Relaxed structures from a DFT study of Hf(OMe)4 adsorbed on bare β-Mo2N(001)

They can include metastable forms and reference structures, such as a clean host or a free molecule. Learned potentials proposed many of the starting structures, and made any amorphous part.

A slab (C4H12HfMo64N32O4), relaxed in r2SCAN+rVV10 with the first 48 atoms held:
117
Lattice="12.0144 0 0 0 12.0144 0 0 0 30" pbc="T T F"
Mo 3.004 0 5
Mo 9.011 0 5
Mo 0 3.004 5
Mo 6.007 3.004 5
Mo 3.004 6.007 5
Mo 9.011 6.007 5
Mo 0 9.011 5
Mo 6.007 9.011 5
N 4.505 1.502 5.111
N 10.513 1.502 5.111
N 1.502 4.505 5.111
N 7.509 4.505 5.111
N 4.505 7.509 5.111
N 10.513 7.509 5.111
N 1.502 10.513 5.111
N 7.509 10.513 5.111
Mo 0 0 5.221
Mo 6.007 0 5.221
Mo 3.004 3.004 5.221
Mo 9.011 3.004 5.221
Mo 0 6.007 5.221
Mo 6.007 6.007 5.221
Mo 3.004 9.011 5.221
Mo 9.011 9.011 5.221
Mo 1.502 1.502 6.975
Mo 7.509 1.502 6.975
Mo 4.505 4.505 6.975
Mo 10.513 4.505 6.975
Mo 1.502 7.509 6.975
Mo 7.509 7.509 6.975
Mo 4.505 10.513 6.975
Mo 10.513 10.513 6.975
N 3.004 0 7.085
N 9.011 0 7.085
N 0 3.004 7.085
N 6.007 3.004 7.085
N 3.004 6.007 7.085
N 9.011 6.007 7.085
N 0 9.011 7.085
N 6.007 9.011 7.085
Mo 4.505 1.502 7.196
Mo 10.513 1.502 7.196
Mo 1.502 4.505 7.196
Mo 7.509 4.505 7.196
Mo 4.505 7.509 7.196
Mo 10.513 7.509 7.196
Mo 1.502 10.513 7.196
Mo 7.509 10.513 7.196
N 10.509 4.505 9.032
N 7.513 7.51 9.032
N 1.504 1.497 9.084
N 7.513 1.515 9.07
N 4.519 4.511 9.077
N 1.488 7.504 9.076
N 4.504 10.518 9.084
N 10.508 10.5 9.07
Mo 6.006 0.02 9.187
Mo 3.02 2.997 9.185
Mo 9.03 3.027 9.152
Mo 6.036 6.035 9.174
Mo 11.986 5.98 9.174
Mo 2.987 9.018 9.184
Mo 8.992 8.988 9.152
Mo 0.001 11.995 9.187
Mo 3.004 0 9.313
Mo 9.011 0 9.29
Mo 0.011 2.999 9.306
Mo 5.987 2.983 9.3
Mo 3.004 6.007 9.292
Mo 9.011 6.007 9.337
Mo 0.021 9.032 9.3
Mo 5.997 9.015 9.306
Mo 4.506 1.501 10.964
Mo 10.506 1.489 10.956
Mo 1.532 4.511 10.958
Mo 4.475 7.504 10.957
Mo 1.501 10.513 10.964
Mo 7.515 10.526 10.956
Mo 7.476 1.415 11.056
Mo 1.481 1.53 11.066
Mo 4.439 4.478 11.059
Mo 7.516 4.484 11.058
Mo 10.525 4.543 11.126
Mo 1.569 7.537 11.059
Mo 7.497 7.472 11.126
Mo 10.506 7.53 11.058
Mo 4.526 10.485 11.066
Mo 10.545 10.599 11.056
N 9.02 2.93 11.252
N 0.088 6.012 11.286
N 5.919 6.003 11.286
N 9.002 9.085 11.252
N 0.034 0.02 11.395
N 2.997 2.973 11.396
N 3.011 9.042 11.396
N 5.974 11.995 11.395
Hf 9.011 6.008 13.04
O 7.566 4.531 13.239
O 10.455 7.484 13.239
O 10.475 4.561 13.292
O 7.547 7.456 13.291
H 6.599 2.787 13.761
H 11.413 9.235 13.756
H 8.383 2.732 13.871
H 0.161 3.545 13.859
H 0.293 5.324 13.887
H 5.712 6.702 13.89
H 5.852 8.481 13.858
H 9.629 9.278 13.873
C 7.496 3.358 14.027
C 10.52 8.658 14.026
C 11.643 4.475 14.086
C 6.38 7.549 14.086
H 7.433 3.627 15.088
H 11.373 4.476 15.148
H 6.652 7.549 15.148
H 10.589 8.39 15.086

A slab (C4H12HfMo64N32O4), relaxed in r2SCAN+rVV10 with the first 48 atoms held:
117
Lattice="12.0144 0 0 0 12.0144 0 0 0 30" pbc="T T F"
Mo 3.004 0 5
Mo 9.011 0 5
Mo 0 3.004 5
Mo 6.007 3.004 5
Mo 3.004 6.007 5
Mo 9.011 6.007 5
Mo 0 9.011 5
Mo 6.007 9.011 5
N 4.505 1.502 5.111
N 10.513 1.502 5.111
N 1.502 4.505 5.111
N 7.509 4.505 5.111
N 4.505 7.509 5.111
N 10.513 7.509 5.111
N 1.502 10.513 5.111
N 7.509 10.513 5.111
Mo 0 0 5.221
Mo 6.007 0 5.221
Mo 3.004 3.004 5.221
Mo 9.011 3.004 5.221
Mo 0 6.007 5.221
Mo 6.007 6.007 5.221
Mo 3.004 9.011 5.221
Mo 9.011 9.011 5.221
Mo 1.502 1.502 6.975
Mo 7.509 1.502 6.975
Mo 4.505 4.505 6.975
Mo 10.513 4.505 6.975
Mo 1.502 7.509 6.975
Mo 7.509 7.509 6.975
Mo 4.505 10.513 6.975
Mo 10.513 10.513 6.975
N 3.004 0 7.085
N 9.011 0 7.085
N 0 3.004 7.085
N 6.007 3.004 7.085
N 3.004 6.007 7.085
N 9.011 6.007 7.085
N 0 9.011 7.085
N 6.007 9.011 7.085
Mo 4.505 1.502 7.196
Mo 10.513 1.502 7.196
Mo 1.502 4.505 7.196
Mo 7.509 4.505 7.196
Mo 4.505 7.509 7.196
Mo 10.513 7.509 7.196
Mo 1.502 10.513 7.196
Mo 7.509 10.513 7.196
N 7.51 7.511 9.033
N 4.508 10.511 9.031
N 1.496 1.503 9.084
N 7.505 1.49 9.074
N 4.511 4.519 9.076
N 10.518 4.503 9.084
N 1.516 7.516 9.073
N 10.499 10.508 9.07
Mo 11.995 0 9.189
Mo 2.997 3.021 9.183
Mo 9.016 2.986 9.186
Mo 0.02 6.005 9.187
Mo 6.035 6.035 9.174
Mo 3.029 9.034 9.163
Mo 8.986 8.991 9.151
Mo 5.981 11.991 9.16
Mo 2.998 0.013 9.306
Mo 9.03 0.02 9.3
Mo 0.002 3.006 9.313
Mo 6.007 3.002 9.292
Mo 2.983 5.987 9.301
Mo 9.015 5.998 9.307
Mo 0 9.012 9.291
Mo 6.006 9.01 9.335
Mo 4.515 1.525 10.957
Mo 10.515 1.502 10.964
Mo 1.502 4.508 10.964
Mo 7.506 4.476 10.958
Mo 10.526 7.515 10.956
Mo 1.484 10.508 10.959
Mo 1.532 1.486 11.066
Mo 7.538 1.569 11.059
Mo 4.478 4.433 11.058
Mo 10.488 4.529 11.067
Mo 1.416 7.479 11.058
Mo 4.49 7.506 11.062
Mo 7.469 7.502 11.128
Mo 4.525 10.51 11.124
Mo 7.523 10.505 11.055
Mo 10.594 10.546 11.056
N 6.005 0.084 11.273
N 6.005 5.919 11.286
N 2.928 9.012 11.268
N 9.083 9.001 11.25
N 0.02 0.035 11.396
N 2.976 2.995 11.395
N 9.043 3.011 11.395
N 11.997 5.975 11.396
Hf 5.996 9.035 13.053
O 4.553 7.559 13.239
O 7.502 10.446 13.229
O 7.436 7.556 13.293
O 4.521 10.459 13.283
H 2.514 10.195 13.721
H 9.284 11.359 13.714
H 8.388 5.816 13.848
H 2.553 7.649 13.775
H 6.606 5.75 13.882
H 3.329 6.059 13.95
H 9.272 9.577 13.871
C 8.681 10.491 14.007
H 3.161 11.828 14
C 7.479 6.382 14.081
C 3.487 7.138 14.055
C 3.391 10.76 14.067
H 7.494 6.648 15.144
H 3.701 7.367 15.106
H 3.577 10.501 15.116
H 8.421 10.594 15.067

A slab (C4H12HfMo64N32O4), relaxed in r2SCAN+rVV10 with the first 48 atoms held:
117
Lattice="12.0144 0 0 0 12.0144 0 0 0 30" pbc="T T F"
Mo 3.004 0 5
Mo 9.011 0 5
Mo 0 3.004 5
Mo 6.007 3.004 5
Mo 3.004 6.007 5
Mo 9.011 6.007 5
Mo 0 9.011 5
Mo 6.007 9.011 5
N 4.505 1.502 5.111
N 10.513 1.502 5.111
N 1.502 4.505 5.111
N 7.509 4.505 5.111
N 4.505 7.509 5.111
N 10.513 7.509 5.111
N 1.502 10.513 5.111
N 7.509 10.513 5.111
Mo 0 0 5.221
Mo 6.007 0 5.221
Mo 3.004 3.004 5.221
Mo 9.011 3.004 5.221
Mo 0 6.007 5.221
Mo 6.007 6.007 5.221
Mo 3.004 9.011 5.221
Mo 9.011 9.011 5.221
Mo 1.502 1.502 6.975
Mo 7.509 1.502 6.975
Mo 4.505 4.505 6.975
Mo 10.513 4.505 6.975
Mo 1.502 7.509 6.975
Mo 7.509 7.509 6.975
Mo 4.505 10.513 6.975
Mo 10.513 10.513 6.975
N 3.004 0 7.085
N 9.011 0 7.085
N 0 3.004 7.085
N 6.007 3.004 7.085
N 3.004 6.007 7.085
N 9.011 6.007 7.085
N 0 9.011 7.085
N 6.007 9.011 7.085
Mo 4.505 1.502 7.196
Mo 10.513 1.502 7.196
Mo 1.502 4.505 7.196
Mo 7.509 4.505 7.196
Mo 4.505 7.509 7.196
Mo 10.513 7.509 7.196
Mo 1.502 10.513 7.196
Mo 7.509 10.513 7.196
N 1.502 1.515 9.047
N 4.495 4.505 9.043
N 7.511 1.505 9.075
Mo 2.996 3.014 9.059
N 10.516 4.502 9.077
N 1.506 7.504 9.076
N 7.501 7.501 9.09
N 4.501 10.511 9.072
N 10.521 10.519 9.089
Mo 6.026 11.995 9.137
Mo 0.026 0.019 9.193
Mo 9.014 2.998 9.19
Mo -0.001 6.008 9.183
Mo 5.985 5.981 9.194
Mo 3.007 9.008 9.186
Mo 9.009 9.011 9.187
Mo 2.974 0.005 9.304
Mo 6.005 3.037 9.306
Mo 12.011 2.985 9.327
Mo 3.017 6.004 9.324
Mo 9.016 6.011 9.304
Mo 6.016 9.021 9.307
Mo 12.012 9.006 9.303
Mo 9.004 12.009 9.309
Mo 4.504 1.495 10.995
Mo 10.475 1.496 10.962
Mo 1.503 4.513 11.006
Mo 7.55 4.514 10.965
Mo 10.514 7.509 10.971
Mo 4.513 7.55 10.957
Mo 1.495 10.467 10.963
Mo 7.504 10.52 10.974
Mo 1.419 1.363 11.118
Mo 7.467 1.52 11.061
N 3.008 3.01 11.126
Mo 10.499 4.508 11.062
Mo 4.635 4.596 11.117
Mo 1.504 7.514 11.062
Mo 7.549 7.544 11.072
Mo 10.483 10.474 11.072
Mo 4.494 10.553 11.058
N 11.986 6.031 11.343
N 6.026 11.997 11.328
N 9.004 2.998 11.379
N 6.078 6.082 11.361
N 3.011 9.018 11.376
N 9.011 9.014 11.396
N 11.951 11.937 11.363
O 1.707 4.337 13.124
O 1.48 1.599 13.227
O 4.463 4.478 13.24
Hf 3.197 2.798 13.318
H 11.713 2.53 13.723
H 2.369 6.227 13.673
H 6.435 4.213 13.833
H 11.747 0.752 13.91
H 0.633 5.892 13.944
C 0.314 1.672 14.026
C 1.638 5.462 13.979
H 5.776 5.855 14.033
C 5.538 4.791 14.107
O 3.83 2.23 15.036
H 1.863 5.164 15.01
H 0.595 1.786 15.078
H 5.262 4.544 15.135
H 4.511 0.536 15.977
C 4.505 1.624 16.096
H 5.543 1.97 16.141
H 4.018 1.867 17.046

A slab (C4H12HfMo64N32O4), relaxed in rev-vdW-DF2 with the first 48 atoms held:
117
Lattice="12.0456 0 0 0 12.0456 0 0 0 30.078" pbc="T T F"
Mo 3.012 0 5.013
Mo 9.034 0 5.013
Mo 0 3.012 5.013
Mo 6.023 3.012 5.013
Mo 3.012 6.023 5.013
Mo 9.034 6.023 5.013
Mo 0 9.034 5.013
Mo 6.023 9.034 5.013
N 4.517 1.506 5.124
N 10.54 1.506 5.124
N 1.506 4.517 5.124
N 7.529 4.517 5.124
N 4.517 7.529 5.124
N 10.54 7.529 5.124
N 1.506 10.54 5.124
N 7.529 10.54 5.124
Mo 0 0 5.235
Mo 6.023 0 5.235
Mo 3.012 3.012 5.235
Mo 9.034 3.012 5.235
Mo 0 6.023 5.235
Mo 6.023 6.023 5.235
Mo 3.012 9.034 5.235
Mo 9.034 9.034 5.235
Mo 1.506 1.506 6.993
Mo 7.529 1.506 6.993
Mo 4.517 4.517 6.993
Mo 10.54 4.517 6.993
Mo 1.506 7.529 6.993
Mo 7.529 7.529 6.993
Mo 4.517 10.54 6.993
Mo 10.54 10.54 6.993
N 3.012 0 7.103
N 9.034 0 7.103
N 0 3.012 7.103
N 6.023 3.012 7.103
N 3.012 6.023 7.103
N 9.034 6.023 7.103
N 0 9.034 7.103
N 6.023 9.034 7.103
Mo 4.517 1.506 7.215
Mo 10.54 1.506 7.215
Mo 1.506 4.517 7.215
Mo 7.529 4.517 7.215
Mo 4.517 7.529 7.215
Mo 10.54 7.529 7.215
Mo 1.506 10.54 7.215
Mo 7.529 10.54 7.215
N 1.508 1.502 9.107
N 7.532 1.516 9.095
N 4.528 4.521 9.101
N 10.537 4.518 9.061
N 1.495 7.525 9.101
N 7.532 7.528 9.061
N 4.515 10.543 9.107
N 10.537 10.53 9.095
Mo 6.021 0.014 9.206
Mo 3.025 3.006 9.205
Mo 9.051 3.034 9.186
Mo 6.048 6.044 9.197
Mo 12.021 6.002 9.197
Mo 2.998 9.04 9.205
Mo 9.017 9.012 9.185
Mo 0.003 12.032 9.206
Mo 3.011 0 9.33
Mo 9.034 0 9.311
Mo 0.007 3.006 9.325
Mo 6.01 2.999 9.318
Mo 3.011 6.023 9.312
Mo 0.013 9.047 9.318
Mo 6.016 9.04 9.325
Mo 9.034 6.023 9.351
Mo 4.518 1.506 11.004
Mo 10.538 1.489 10.997
Mo 1.535 4.519 10.995
Mo 4.488 7.527 10.995
Mo 1.505 10.54 11.004
Mo 7.531 10.557 10.997
Mo 7.501 1.434 11.087
Mo 1.489 1.526 11.098
Mo 4.456 4.491 11.091
Mo 7.532 4.503 11.097
Mo 10.536 7.543 11.097
Mo 1.567 7.554 11.091
Mo 4.534 10.52 11.098
Mo 10.568 10.612 11.086
Mo 10.546 4.542 11.161
Mo 7.523 7.504 11.16
N 9.042 2.939 11.291
N 0.08 6.023 11.309
N 5.943 6.023 11.309
N 9.027 9.107 11.291
N 0.029 0.012 11.408
N 3.006 2.983 11.41
N 3.017 9.062 11.41
N 5.995 12.034 11.408
Hf 9.034 6.023 13.102
O 7.575 4.548 13.279
O 10.499 4.561 13.323
O 7.569 7.485 13.323
O 10.494 7.498 13.279
H 8.306 2.7 13.915
H 6.514 2.863 13.854
H 0.069 3.424 13.947
H 0.344 5.2 13.928
H 5.679 6.846 13.928
H 5.954 8.622 13.947
H 11.552 9.185 13.853
H 9.759 9.344 13.915
C 7.457 3.386 14.089
C 11.651 4.406 14.141
C 6.417 7.64 14.141
C 10.61 8.66 14.088
H 7.444 3.676 15.154
H 11.364 4.462 15.206
H 6.705 7.584 15.205
H 10.623 8.37 15.154

A slab (C4H12HfMo64N32O4), relaxed in vdW-DF2 with the first 48 atoms held:
117
Lattice="12.3616 0 0 0 12.3616 0 0 0 30.867" pbc="T T F"
Mo 3.091 0 5.144
Mo 9.271 0 5.144
Mo 0 3.091 5.144
Mo 6.181 3.091 5.144
Mo 3.091 6.181 5.144
Mo 9.271 6.181 5.144
Mo 0 9.271 5.144
Mo 6.181 9.271 5.144
N 4.635 1.545 5.259
N 10.817 1.545 5.259
N 1.545 4.635 5.259
N 7.726 4.635 5.259
N 4.635 7.726 5.259
N 10.817 7.726 5.259
N 1.545 10.817 5.259
N 7.726 10.817 5.259
Mo 0 0 5.372
Mo 6.181 0 5.372
Mo 3.091 3.091 5.372
Mo 9.271 3.091 5.372
Mo 0 6.181 5.372
Mo 6.181 6.181 5.372
Mo 3.091 9.271 5.372
Mo 9.271 9.271 5.372
Mo 1.545 1.545 7.177
Mo 7.726 1.545 7.177
Mo 4.635 4.635 7.177
Mo 10.817 4.635 7.177
Mo 1.545 7.726 7.177
Mo 7.726 7.726 7.177
Mo 4.635 10.817 7.177
Mo 10.817 10.817 7.177
N 3.091 0 7.29
N 9.271 0 7.29
N 0 3.091 7.29
N 6.181 3.091 7.29
N 3.091 6.181 7.29
N 9.271 6.181 7.29
N 0 9.271 7.29
N 6.181 9.271 7.29
Mo 4.635 1.545 7.404
Mo 10.817 1.545 7.404
Mo 1.545 4.635 7.404
Mo 7.726 4.635 7.404
Mo 4.635 7.726 7.404
Mo 10.817 7.726 7.404
Mo 1.545 10.817 7.404
Mo 7.726 10.817 7.404
N 7.733 1.563 9.346
N 10.81 4.634 9.312
N 7.732 7.728 9.311
N 10.81 10.799 9.346
N 1.544 1.538 9.363
Mo 9.288 3.116 9.416
N 4.654 4.644 9.357
N 1.527 7.718 9.357
Mo 9.255 9.246 9.416
N 4.636 10.824 9.363
Mo 6.182 0.02 9.458
Mo 3.105 3.081 9.452
Mo 12.321 6.15 9.466
Mo 6.221 6.212 9.466
Mo 3.075 9.281 9.452
Mo 12.36 12.342 9.458
Mo 3.09 0 9.621
Mo 9.271 0 9.592
Mo 0.016 3.09 9.614
Mo 6.153 3.062 9.606
Mo 3.09 6.181 9.595
Mo 9.271 6.181 9.642
Mo 0.028 9.3 9.606
Mo 6.164 9.272 9.614
Mo 4.636 1.548 11.31
Mo 10.798 1.544 11.297
Mo 1.59 4.64 11.297
Mo 4.591 7.722 11.297
Mo 1.545 10.814 11.31
Mo 7.744 10.817 11.297
Mo 7.666 1.426 11.392
Mo 1.523 1.576 11.408
Mo 4.572 4.598 11.398
Mo 7.747 4.598 11.412
Mo 1.608 7.764 11.398
Mo 10.795 7.763 11.412
Mo 4.658 10.785 11.408
Mo 10.877 10.936 11.392
Mo 10.852 4.709 11.475
Mo 7.689 7.652 11.475
N 9.277 3.012 11.554
N 0.113 6.192 11.63
N 6.068 6.17 11.629
N 9.265 9.35 11.554
N 0.044 0.036 11.729
N 3.088 3.055 11.723
N 3.093 9.307 11.723
N 6.136 12.325 11.729
Hf 9.271 6.18 13.49
O 7.804 4.67 13.675
O 10.773 4.703 13.698
O 7.769 7.657 13.698
O 10.736 7.692 13.676
H 6.754 2.989 14.316
H 11.766 9.386 14.312
H 8.534 2.828 14.357
H 0.05 3.602 14.359
H 0.268 5.374 14.397
H 5.915 6.972 14.395
H 6.12 8.746 14.357
H 9.985 9.526 14.357
C 7.693 3.509 14.526
C 10.834 8.856 14.526
C 11.92 4.557 14.563
C 6.619 7.795 14.562
H 7.694 3.827 15.574
H 11.591 4.572 15.607
H 6.947 7.783 15.606
H 10.839 8.539 15.574
